Relaxed structures: Fm-3m Al(111) on P41212 Ti5Si4(001)

20 cells of Al(111) on 3 of Ti5Si4(001), with [1-21] along [110]; the film is strained by +0.7% and −3.1% in the plane and +1.2% along its normal. The learned potential PET-MAD placed the film on the substrate, for up to three pairs of terminations. DFT then relaxed up to 6 Å on each side of the interface, with the rest of the substrate held and the rest of the film rigid, and the same atoms of each slab alone.

The interface (Al120Si48Ti60), relaxed in r2SCAN+rVV10:
228
Lattice="6.6787 6.6787 0 -13.3574 6.6787 0 0 0 38.4" pbc="T T F"
Si -1.523 2.876 6.78
Si -8.202 9.554 6.78
Si -1.523 9.554 6.78
Ti -10.024 7.693 6.868
Ti -3.345 7.693 6.868
Ti 3.333 7.693 6.868
Si -5.164 5.889 7.16
Si 1.514 5.889 7.16
Si -5.164 12.567 7.16
Ti -0.052 1.047 7.622
Ti -6.731 7.725 7.622
Ti -0.052 7.725 7.622
Ti -3.319 4.354 7.687
Ti 3.359 4.354 7.687
Ti -3.32 11.033 7.687
Si -4.736 2.44 8.336
Si 1.943 2.44 8.336
Si -4.736 9.119 8.336
Si -8.618 6.331 8.406
Si -1.94 6.331 8.406
Si 4.739 6.331 8.406
Ti -6.704 4.37 8.679
Ti -0.025 4.37 8.679
Ti -6.704 11.049 8.679
Ti -2.202 2.185 9.195
Ti -8.881 8.864 9.195
Ti -2.202 8.864 9.195
Ti -11.016 6.73 9.635
Ti -4.337 6.73 9.635
Ti 2.342 6.73 9.635
Si 0.282 2.024 9.96
Si -6.397 8.703 9.96
Si 0.282 8.703 9.96
Si -9.052 4.701 10.097
Si -2.373 4.701 10.097
Si 4.305 4.701 10.097
Ti -4.32 3.323 10.694
Ti 2.358 3.323 10.694
Ti -7.667 6.707 10.745
Ti -0.989 6.707 10.745
Ti 5.69 6.707 10.745
Ti -4.32 10.001 10.694
Si -5.735 5.302 11.271
Si 0.943 5.302 11.271
Si -5.735 11.981 11.271
Si -9.71 8.018 11.464
Si -3.032 8.018 11.464
Si 3.647 8.018 11.464
Ti -1.033 3.322 11.829
Ti -7.711 10.001 11.829
Ti -1.033 10.001 11.829
Ti 1.143 1.143 12.218
Ti -5.536 7.822 12.218
Ti 1.143 7.822 12.218
Ti -10.035 5.646 12.607
Ti -3.357 5.646 12.607
Ti 3.322 5.646 12.607
Si -5.337 3.663 12.995
Si 1.325 3.655 13.002
Si -5.364 10.326 12.993
Si -1.372 0.949 13.172
Si -8.053 7.634 13.167
Si -1.359 7.63 13.165
Ti -6.667 5.691 13.695
Ti 0.011 5.672 13.742
Ti -10.034 9.049 13.73
Ti -3.356 9.042 13.721
Ti -6.67 12.35 13.737
Ti -3.365 2.357 13.766
Si -1.978 10.987 14.324
Si -1.98 4.285 14.404
Si -11.34 6.967 14.44
Si -8.661 10.978 14.387
Si -4.67 6.952 14.453
Si 2.001 6.988 14.488
Ti 0.044 9.039 14.825
Ti 0.017 2.323 14.865
Ti -6.683 9.003 14.863
Ti -4.499 4.498 15.294
Ti 2.186 4.493 15.293
Ti -4.5 11.17 15.256
Ti -8.985 6.677 15.663
Ti -2.286 6.694 15.65
Ti 4.378 6.656 15.672
Si -7.056 4.771 16.034
Si -10.959 8.672 16.005
Si -4.295 8.66 15.978
Si -0.33 4.678 16.116
Si 2.395 8.678 16.131
Si -7.032 11.374 16.112
Ti -2.353 10.057 16.734
Ti -12.323 6.636 16.759
Ti -5.66 6.665 16.833
Ti 1.028 6.669 16.856
Ti -9.02 10.03 16.879
Ti -2.347 3.341 16.97
Si -0.856 1.396 17.308
Si -0.829 8.235 17.25
Si -7.559 8.077 17.418
Si -10.416 5.288 17.608
Si 3.028 5.371 17.611
Ti -5.703 3.472 17.713
Si -3.722 5.294 17.671
Ti -5.546 9.927 17.695
Ti 1.137 3.244 17.776
Ti -1.307 5.887 18.173
Al -10.047 7.827 18.21
Al -3.395 7.802 18.155
Ti -8.018 5.553 18.35
Ti 5.449 5.693 18.47
Al -12.542 7.338 19.377
Al 0.785 7.973 19.375
Al -7.625 9.818 19.414
Al 0.99 5.404 19.465
Al -3.193 10.228 19.456
Al 3.276 3.822 19.636
Al -5.588 5.69 19.605
Al -1.638 1.842 19.706
Al -3.84 3.483 19.775
Al -5.627 11.465 19.895
Al 3.244 6.609 19.951
Al -0.575 10.138 19.994
Al -5.276 8.501 20.092
Al -10.053 6.11 20.253
Al -7.743 7.352 20.274
Al -1.819 7.548 20.286
Al 0.796 2.963 20.424
Al -1.417 4.609 20.385
Al 5.52 5.594 21.324
Al -4.397 5.523 22.081
Al 0.903 6.896 22.077
Al -8.454 9.59 22.127
Al -5.129 2.849 22.33
Al -7.087 4.935 22.311
Al 2.923 4.898 22.267
Al -11.868 6.229 22.326
Al -3.719 8.246 22.343
Al -3.104 10.906 22.332
Al -0.442 1.471 22.357
Al -2.509 3.489 22.442
Al 3.596 7.54 22.431
Al -11.08 8.883 22.444
Al -1.085 8.942 22.447
Al -5.83 10.279 22.408
Al 0.219 4.288 22.541
Al -9.106 6.923 22.549
Al -6.352 7.567 22.495
Al -1.783 6.233 22.561
Al -3.572 2.426 24.736
Al -0.901 3.094 24.736
Al 1.771 3.762 24.736
Al -5.576 4.43 24.736
Al -2.904 5.097 24.736
Al -10.251 5.765 24.736
Al -0.233 5.765 24.736
Al -7.58 6.433 24.736
Al 2.438 6.433 24.736
Al -4.908 7.101 24.736
Al 5.11 7.101 24.736
Al -12.255 7.769 24.736
Al -2.237 7.769 24.736
Al -9.583 8.437 24.736
Al 0.435 8.437 24.736
Al -6.912 9.105 24.736
Al -4.24 9.773 24.736
Al -1.569 10.44 24.736
Al -8.915 11.108 24.736
Al -6.244 11.776 24.736
Al -2.014 1.981 27.061
Al 0.657 2.649 27.061
Al -4.018 3.984 27.061
Al -1.346 4.652 27.061
Al -8.693 5.32 27.061
Al 1.325 5.32 27.061
Al -6.021 5.988 27.061
Al 3.997 5.988 27.061
Al -3.35 6.656 27.061
Al -10.696 7.324 27.061
Al -0.678 7.324 27.061
Al -8.025 7.992 27.061
Al 1.993 7.992 27.061
Al -5.353 8.659 27.061
Al -2.682 9.327 27.061
Al -10.028 9.995 27.061
Al -0.01 9.995 27.061
Al -7.357 10.663 27.061
Al -4.685 11.331 27.061
Al -6.689 13.334 27.061
Al -0.472 1.514 29.378
Al -5.147 2.85 29.378
Al -2.475 3.518 29.378
Al 0.196 4.186 29.378
Al -7.151 4.854 29.378
Al 2.867 4.853 29.378
Al -4.479 5.521 29.378
Al -11.826 6.189 29.378
Al -1.808 6.189 29.378
Al -9.154 6.857 29.378
Al 0.864 6.857 29.378
Al -6.483 7.525 29.378
Al 3.535 7.525 29.378
Al -3.811 8.193 29.378
Al -11.158 8.861 29.378
Al -1.14 8.861 29.378
Al -8.486 9.529 29.378
Al -5.815 10.197 29.378
Al -3.143 10.864 29.378
Al -7.818 12.2 29.378
Al -3.604 2.399 31.715
Al -0.933 3.067 31.715
Al 1.739 3.734 31.715
Al -5.608 4.402 31.715
Al -2.936 5.07 31.715
Al -10.283 5.738 31.715
Al -0.265 5.738 31.715
Al -7.611 6.406 31.715
Al 2.407 6.406 31.715
Al -4.94 7.074 31.715
Al 5.078 7.074 31.715
Al -12.286 7.742 31.715
Al -2.268 7.742 31.715
Al -9.615 8.41 31.715
Al 0.403 8.41 31.715
Al -6.943 9.077 31.715
Al -4.272 9.745 31.715
Al -1.601 10.413 31.715
Al -8.947 11.081 31.715
Al -6.276 11.749 31.715

The strained slab of Fm-3m Al(111) alone (Al120), relaxed in r2SCAN+rVV10:
120
Lattice="6.6787 6.6787 0 -13.3574 6.6787 0 0 0 25.6" pbc="T T F"
Al -2.002 1.991 6.985
Al 0.668 2.66 6.985
Al -4.005 3.994 6.984
Al -1.335 4.663 6.984
Al -8.681 5.329 6.985
Al 1.337 5.331 6.986
Al -6.011 5.998 6.983
Al 4.008 5.998 6.984
Al -3.34 6.668 6.983
Al -10.683 7.336 6.987
Al -0.668 7.334 6.985
Al -8.013 8 6.985
Al 2.005 8.002 6.985
Al -5.342 8.669 6.985
Al -2.672 9.337 6.986
Al -10.017 10.007 6.986
Al 0 10.004 6.984
Al -7.346 10.673 6.985
Al -4.675 11.343 6.985
Al -6.678 13.346 6.984
Al -0.449 1.53 9.322
Al -5.123 2.865 9.322
Al -2.452 3.533 9.321
Al 0.22 4.201 9.322
Al -7.127 4.869 9.321
Al 2.892 4.869 9.322
Al -4.455 5.536 9.319
Al -11.801 6.205 9.321
Al -1.784 6.204 9.321
Al -9.131 6.872 9.321
Al 0.888 6.873 9.323
Al -6.459 7.54 9.322
Al 3.559 7.54 9.322
Al -3.788 8.208 9.321
Al -11.134 8.876 9.321
Al -1.117 8.876 9.321
Al -8.463 9.544 9.322
Al -5.791 10.212 9.322
Al -3.12 10.88 9.322
Al -7.796 12.214 9.322
Al -3.587 2.404 11.638
Al -0.915 3.071 11.638
Al 1.756 3.739 11.638
Al -5.59 4.407 11.638
Al -2.919 5.075 11.638
Al -10.265 5.743 11.638
Al -0.247 5.743 11.638
Al -7.594 6.411 11.638
Al 2.424 6.411 11.638
Al -4.922 7.079 11.638
Al 5.096 7.079 11.638
Al -12.269 7.746 11.638
Al -2.251 7.746 11.638
Al -9.597 8.414 11.638
Al 0.421 8.414 11.638
Al -6.926 9.082 11.638
Al -4.255 9.75 11.638
Al -1.583 10.418 11.638
Al -8.93 11.086 11.638
Al -6.258 11.754 11.638
Al -2.028 1.958 13.962
Al 0.643 2.626 13.962
Al -4.032 3.962 13.962
Al -1.36 4.63 13.962
Al -8.707 5.298 13.962
Al 1.311 5.298 13.962
Al -6.035 5.965 13.962
Al 3.982 5.965 13.962
Al -3.364 6.633 13.962
Al -10.711 7.301 13.962
Al -0.693 7.301 13.962
Al -8.039 7.969 13.962
Al 1.979 7.969 13.962
Al -5.368 8.637 13.962
Al -2.696 9.305 13.962
Al -10.043 9.973 13.962
Al -0.025 9.973 13.962
Al -7.371 10.641 13.962
Al -4.7 11.308 13.962
Al -6.703 13.312 13.962
Al -0.486 1.492 16.279
Al -5.161 2.827 16.279
Al -2.49 3.495 16.279
Al 0.182 4.163 16.279
Al -7.165 4.831 16.279
Al 2.853 4.831 16.279
Al -4.493 5.499 16.279
Al -11.84 6.167 16.279
Al -1.822 6.167 16.279
Al -9.168 6.835 16.279
Al 0.85 6.835 16.279
Al -6.497 7.503 16.279
Al 3.521 7.502 16.279
Al -3.826 8.17 16.279
Al -11.172 8.838 16.279
Al -1.154 8.838 16.279
Al -8.501 9.506 16.279
Al -5.829 10.174 16.279
Al -3.158 10.842 16.279
Al -7.833 12.178 16.279
Al -3.618 2.376 18.617
Al -0.947 3.044 18.617
Al 1.724 3.712 18.617
Al -5.622 4.38 18.617
Al -2.951 5.048 18.617
Al -10.297 5.716 18.617
Al -0.279 5.716 18.617
Al -7.626 6.383 18.617
Al 2.392 6.383 18.617
Al -4.954 7.051 18.617
Al 5.064 7.051 18.617
Al -12.301 7.719 18.617
Al -2.283 7.719 18.617
Al -9.629 8.387 18.617
Al 0.389 8.387 18.617
Al -6.958 9.055 18.617
Al -4.286 9.723 18.617
Al -1.615 10.391 18.617
Al -8.961 11.059 18.617
Al -6.29 11.726 18.617

The interface (Al120Si48Ti60), relaxed in r2SCAN+rVV10:
228
Lattice="6.6787 6.6787 0 -13.3574 6.6787 0 0 0 38.4" pbc="T T F"
Si -5.188 5.889 6.785
Si 1.491 5.889 6.785
Si -5.187 12.568 6.785
Ti -0.103 0.994 7.094
Ti -6.782 7.673 7.094
Ti -0.103 7.673 7.094
Ti -3.391 4.314 7.168
Ti 3.288 4.314 7.168
Ti -3.391 10.993 7.168
Si 1.992 2.284 7.678
Si -4.687 8.963 7.678
Si 1.992 8.963 7.678
Si -8.755 6.37 7.765
Si -2.076 6.37 7.765
Si 4.603 6.37 7.765
Ti -6.689 4.422 8.301
Ti -0.01 4.422 8.301
Ti -6.689 11.101 8.301
Ti -2.178 2.222 8.573
Ti -8.857 8.901 8.573
Ti -2.178 8.901 8.573
Ti -11.03 6.715 9.129
Ti -4.351 6.715 9.129
Ti 2.328 6.715 9.129
Si 0.287 2.022 9.365
Si -6.392 8.701 9.365
Si 0.287 8.701 9.365
Si -9.058 4.702 9.508
Si -2.38 4.702 9.508
Si 4.299 4.702 9.508
Ti -4.331 3.311 10.088
Ti 2.348 3.311 10.088
Ti -7.683 6.71 10.148
Ti -1.004 6.71 10.148
Ti 5.675 6.71 10.148
Ti -4.331 9.99 10.088
Si -5.752 5.298 10.723
Si 0.927 5.298 10.723
Si -5.752 11.976 10.723
Si -9.702 8.033 10.883
Si -3.023 8.033 10.883
Si 3.656 8.033 10.883
Ti -1.04 3.318 11.249
Ti -7.718 9.996 11.249
Ti -1.04 9.996 11.249
Ti 1.143 1.148 11.65
Ti -5.536 7.827 11.65
Ti 1.143 7.827 11.65
Ti -10.035 5.646 12.032
Ti -3.357 5.646 12.032
Ti 3.322 5.646 12.032
Si -5.349 3.642 12.41
Si 1.33 3.642 12.41
Si -5.349 10.321 12.41
Si -1.374 0.951 12.581
Si -8.053 7.63 12.581
Si -1.374 7.63 12.581
Ti -6.656 5.684 13.137
Ti 0.021 5.685 13.142
Ti -6.67 12.353 13.132
Ti -3.37 2.343 13.21
Ti -10.054 9.02 13.196
Ti -3.363 9.027 13.177
Si -1.965 4.293 13.743
Si -1.953 10.968 13.707
Si -8.66 10.966 13.759
Si -11.362 6.971 13.909
Si -4.663 6.965 13.886
Si 1.999 6.98 13.929
Ti 0.03 2.333 14.285
Ti -6.662 9.006 14.278
Ti 0.019 8.992 14.298
Ti -4.503 4.47 14.678
Ti 2.178 4.488 14.715
Ti -4.489 11.156 14.686
Ti -8.994 6.644 15.035
Ti -2.283 6.697 15.046
Ti 4.355 6.645 15.076
Si -7.004 4.707 15.482
Si -0.337 4.739 15.476
Si -4.281 8.632 15.524
Si -7.022 11.402 15.459
Si -10.959 8.63 15.579
Si 2.377 8.655 15.619
Ti -2.304 9.978 16.047
Ti -2.329 3.355 16.163
Ti -5.651 6.642 16.244
Ti -9.035 10.046 16.221
Ti -12.266 6.587 16.303
Ti 1.013 6.657 16.304
Si -7.604 8.036 16.634
Si -0.863 1.347 16.657
Si -3.644 5.39 16.89
Si -0.952 8.043 16.851
Si -10.205 5.28 16.962
Si 3.018 5.383 17.045
Ti -5.661 10.042 17.136
Ti 1.063 3.411 17.221
Ti -5.769 3.319 17.314
Ti 5.479 5.483 17.83
Ti -1.297 5.614 17.815
Ti -3.385 7.84 17.841
Ti -7.812 5.61 17.869
Ti -9.927 7.686 17.874
Ti 3.51 7.835 17.931
Si -1.168 3.072 18.371
Si -7.871 9.596 18.457
Si -2.009 9.915 18.503
Al -5.998 7.932 18.73
Al -3.468 3.809 18.844
Al -5.311 5.567 18.823
Al -5.177 12.234 18.839
Al 3.193 3.657 19.018
Al 1.237 5.827 18.987
Al -0.135 0.865 19.108
Al -0.968 7.712 19.585
Al 1.71 8.355 19.893
Al -4.289 9.728 19.889
Al -6.784 3.71 20.041
Al -9.441 5.331 20.01
Al 3.901 6.142 20.036
Al 0.76 3.236 20.132
Al -8.224 7.679 20.086
Al -3.432 6.663 20.215
Al -11.003 7.725 20.287
Al -7.196 11.245 20.28
Al -2.258 2.083 20.396
Al -1.381 4.877 20.361
Al 2.546 4.9 22.024
Al 0.564 6.931 22.082
Al -1.421 8.95 22.25
Al -7.475 4.966 22.35
Al -4.828 5.588 22.292
Al -12.152 6.187 22.27
Al -6.746 7.585 22.343
Al -8.756 9.617 22.253
Al -0.681 1.544 22.392
Al -5.43 2.941 22.352
Al -2.802 3.641 22.432
Al -9.469 6.913 22.427
Al -4.093 8.262 22.374
Al -6.046 10.201 22.382
Al -3.437 10.89 22.371
Al 1.939 2.307 22.497
Al -0.054 4.276 22.498
Al 5.195 5.625 22.488
Al -2.088 6.309 22.487
Al 3.193 7.577 22.459
Al 0.77 1.121 24.713
Al -3.905 2.457 24.713
Al -1.233 3.125 24.713
Al 1.438 3.793 24.713
Al -5.908 4.46 24.713
Al 4.11 4.46 24.713
Al -3.237 5.128 24.713
Al -10.584 5.796 24.713
Al -0.565 5.796 24.713
Al -7.912 6.464 24.713
Al 2.106 6.464 24.713
Al -5.241 7.132 24.713
Al 4.777 7.132 24.713
Al -2.569 7.8 24.713
Al -9.916 8.468 24.713
Al 0.102 8.468 24.713
Al -7.244 9.136 24.713
Al -4.573 9.803 24.713
Al -1.901 10.471 24.713
Al -6.576 11.807 24.713
Al -2.346 2.012 27.038
Al 0.325 2.679 27.038
Al 2.996 3.347 27.038
Al -4.35 4.015 27.038
Al -1.679 4.683 27.038
Al -9.025 5.351 27.038
Al 0.993 5.351 27.038
Al -6.354 6.019 27.038
Al 3.664 6.019 27.038
Al -3.682 6.687 27.038
Al 6.336 6.687 27.038
Al -11.029 7.355 27.038
Al -1.011 7.355 27.038
Al -8.357 8.023 27.038
Al 1.661 8.023 27.038
Al -5.686 8.69 27.038
Al -3.014 9.358 27.038
Al -0.343 10.026 27.038
Al -7.689 10.694 27.038
Al -5.018 11.362 27.038
Al -0.804 1.545 29.355
Al 1.867 2.213 29.355
Al -5.479 2.881 29.355
Al -2.808 3.549 29.355
Al -0.137 4.217 29.355
Al -7.483 4.885 29.355
Al 2.535 4.884 29.355
Al -4.812 5.552 29.355
Al 5.206 5.552 29.355
Al -12.158 6.22 29.355
Al -2.14 6.22 29.355
Al -9.487 6.888 29.355
Al 0.531 6.888 29.355
Al -6.815 7.556 29.355
Al 3.203 7.556 29.355
Al -4.144 8.224 29.355
Al -1.472 8.892 29.355
Al -8.819 9.56 29.355
Al -6.147 10.227 29.355
Al -3.476 10.895 29.355
Al 0.738 1.094 31.692
Al -3.937 2.43 31.692
Al -1.265 3.097 31.692
Al 1.406 3.765 31.692
Al -5.94 4.433 31.692
Al 4.078 4.433 31.692
Al -3.269 5.101 31.692
Al -10.615 5.769 31.692
Al -0.597 5.769 31.692
Al -7.944 6.437 31.692
Al 2.074 6.437 31.692
Al -5.272 7.105 31.692
Al 4.746 7.105 31.692
Al -2.601 7.773 31.692
Al -9.948 8.441 31.692
Al 0.07 8.44 31.692
Al -7.276 9.108 31.692
Al -4.605 9.776 31.692
Al -1.933 10.444 31.692
Al -6.608 11.78 31.692

The interface (Al120Si48Ti60), relaxed in r2SCAN+rVV10:
228
Lattice="6.6787 6.6787 0 -13.3574 6.6787 0 0 0 38.4" pbc="T T F"
Ti -4.547 4.404 6.761
Ti 2.132 4.404 6.761
Ti -4.547 11.082 6.761
Si -7.027 4.856 7.219
Si -0.348 4.856 7.219
Si -7.027 11.535 7.219
Ti -9.078 6.627 7.336
Ti -2.399 6.627 7.336
Ti 4.28 6.627 7.336
Si -10.822 8.606 7.537
Si -4.144 8.606 7.537
Si 2.535 8.606 7.537
Ti -2.258 3.427 8.089
Ti -8.937 10.106 8.089
Ti -2.258 10.106 8.089
Ti -12.295 6.709 8.191
Ti -5.616 6.709 8.191
Ti 1.062 6.709 8.191
Si -0.939 1.372 8.807
Si -7.618 8.051 8.807
Si -0.939 8.051 8.807
Si -10.357 5.273 8.942
Si -3.679 5.273 8.942
Si 3 5.273 8.942
Ti -5.635 3.377 9.202
Ti 1.043 3.377 9.202
Ti -5.635 10.056 9.202
Ti -7.816 5.537 9.663
Ti -1.138 5.537 9.663
Ti -7.816 12.216 9.663
Ti -9.978 7.701 10.089
Ti -3.3 7.701 10.089
Ti 3.379 7.701 10.089
Si -1.327 3.056 10.44
Si -8.006 9.735 10.44
Si -1.327 9.735 10.44
Si -5.309 5.729 10.616
Si 1.37 5.729 10.616
Si -5.309 12.407 10.616
Ti -0.024 0.992 11.167
Ti -6.703 7.671 11.167
Ti -0.024 7.671 11.167
Ti -3.312 4.324 11.259
Ti 3.367 4.324 11.259
Ti -3.312 11.003 11.259
Si -4.715 2.391 11.762
Si 1.964 2.391 11.762
Si -4.715 9.07 11.762
Si -8.679 6.374 11.939
Si -2 6.374 11.939
Si 4.679 6.374 11.939
Ti -6.696 4.372 12.318
Ti -0.017 4.372 12.318
Ti -6.696 11.051 12.318
Ti -2.196 2.196 12.707
Ti -8.875 8.875 12.707
Ti -2.196 8.875 12.707
Ti -11.022 6.71 13.136
Ti -4.353 6.7 13.134
Ti 2.303 6.674 13.133
Si 0.328 2.004 13.471
Si -6.354 8.686 13.469
Si 0.324 8.678 13.472
Si -9.043 4.722 13.659
Si -2.367 4.714 13.662
Si 4.298 4.703 13.662
Ti -4.33 3.336 14.162
Ti 2.338 3.328 14.214
Ti 5.698 6.698 14.202
Ti -4.313 10.008 14.154
Ti -7.671 6.724 14.253
Ti -0.981 6.711 14.254
Si -5.732 5.329 14.84
Si -5.719 12.006 14.81
Si 0.938 5.299 14.886
Si -9.704 8.048 15.021
Si -3.024 8.035 14.994
Si 3.613 8.017 14.955
Ti -0.984 3.282 15.321
Ti -7.665 9.969 15.329
Ti -0.989 9.968 15.316
Ti -12.201 7.832 15.767
Ti -5.519 7.828 15.755
Ti 1.149 7.82 15.772
Ti -10.018 5.631 16.113
Ti -3.339 5.635 16.118
Ti 3.362 5.635 16.11
Si -5.242 10.359 16.425
Si -1.362 0.874 16.48
Si -5.258 3.673 16.456
Si 1.394 3.677 16.596
Si -8.039 7.598 16.636
Si -1.36 7.595 16.623
Ti -6.64 12.301 17.32
Ti -3.346 2.233 17.395
Ti -6.622 5.646 17.377
Ti 0.006 5.651 17.408
Ti -3.324 8.971 17.411
Ti -10.026 8.958 17.473
Si -1.902 4.181 17.707
Si -1.878 10.913 17.735
Si -8.575 10.871 17.774
Si -11.387 6.983 18.046
Si -4.67 7.019 18.033
Ti -0.136 2.187 18.11
Si 1.971 6.963 18.069
Ti -6.548 9.097 18.076
Ti 0.072 9.102 18.12
Al -4.309 4.489 18.73
Al 4.486 6.634 18.715
Al -4.397 11.214 18.692
Al -8.595 5.724 19.937
Al 3.553 3.811 20.032
Al -1.11 4.926 20.012
Al -3.133 6.925 20.046
Al -2.28 9.601 19.986
Al -7.027 11.036 19.987
Al 0.199 0.305 20.069
Al -1.963 2.385 20.053
Al 1.557 5.675 20.142
Al -5.981 6.523 20.108
Al -0.475 7.504 20.12
Al 2.097 8.595 20.056
Al -10.503 7.81 20.178
Al -7.94 8.409 20.179
Al -4.967 9.069 20.201
Al 0.915 3.073 20.314
Al -6.45 3.889 20.292
Al -2.331 3.905 22.328
Al -4.338 5.875 22.333
Al 5.692 5.904 22.314
Al 3.702 7.884 22.34
Al -2.998 11.225 22.279
Al 3.046 5.239 22.429
Al -11.65 6.549 22.374
Al -1.658 6.556 22.421
Al -8.982 7.2 22.434
Al 1.047 7.228 22.387
Al -3.603 8.554 22.42
Al -8.323 9.945 22.384
Al -5.627 10.597 22.422
Al -0.338 1.863 22.476
Al 2.384 2.563 22.493
Al -4.969 3.243 22.479
Al 0.342 4.571 22.481
Al -7.03 5.271 22.462
Al -6.316 7.927 22.465
Al -0.968 9.23 22.471
Al -1.433 0.771 24.758
Al 1.239 1.439 24.758
Al -3.436 2.775 24.758
Al -0.765 3.443 24.758
Al -8.112 4.111 24.758
Al 1.906 4.111 24.758
Al -5.44 4.779 24.758
Al 4.578 4.778 24.758
Al -2.769 5.446 24.758
Al -10.115 6.114 24.758
Al -0.097 6.114 24.758
Al -7.444 6.782 24.758
Al 2.574 6.782 24.758
Al -4.772 7.45 24.758
Al -2.101 8.118 24.758
Al -9.447 8.786 24.758
Al 0.571 8.786 24.758
Al -6.776 9.454 24.758
Al -4.104 10.121 24.758
Al -6.108 12.125 24.758
Al 0.125 0.326 27.082
Al -1.878 2.33 27.082
Al 0.793 2.997 27.082
Al -6.553 3.665 27.082
Al 3.465 3.665 27.082
Al -3.882 4.333 27.082
Al -1.21 5.001 27.082
Al -8.557 5.669 27.082
Al 1.461 5.669 27.082
Al -5.885 6.337 27.082
Al 4.133 6.337 27.082
Al -3.214 7.005 27.082
Al -10.56 7.673 27.082
Al -0.542 7.673 27.082
Al -7.889 8.341 27.082
Al 2.129 8.341 27.082
Al -5.218 9.008 27.082
Al -2.546 9.676 27.082
Al -7.221 11.012 27.082
Al -4.55 11.68 27.082
Al -0.336 1.863 29.399
Al 2.336 2.531 29.399
Al -5.011 3.199 29.399
Al -2.34 3.867 29.399
Al 0.332 4.535 29.399
Al -7.015 5.202 29.399
Al 3.003 5.202 29.399
Al -4.343 5.87 29.399
Al 5.675 5.87 29.399
Al -11.69 6.538 29.399
Al -1.672 6.538 29.399
Al -9.018 7.206 29.399
Al 1 7.206 29.399
Al -6.347 7.874 29.399
Al 3.671 7.874 29.399
Al -3.675 8.542 29.399
Al -1.004 9.21 29.399
Al -8.351 9.878 29.399
Al -5.679 10.545 29.399
Al -3.007 11.213 29.399
Al -1.465 0.744 31.737
Al 1.207 1.412 31.737
Al -3.468 2.748 31.737
Al -0.797 3.416 31.737
Al -8.143 4.083 31.737
Al 1.875 4.083 31.737
Al -5.472 4.751 31.737
Al 4.546 4.751 31.737
Al -2.8 5.419 31.737
Al -10.147 6.087 31.737
Al -0.129 6.087 31.737
Al -7.476 6.755 31.737
Al 2.543 6.755 31.737
Al -4.804 7.423 31.737
Al -2.132 8.091 31.737
Al -9.479 8.759 31.737
Al 0.539 8.759 31.737
Al -6.808 9.426 31.737
Al -4.136 10.094 31.737
Al -6.14 12.098 31.737
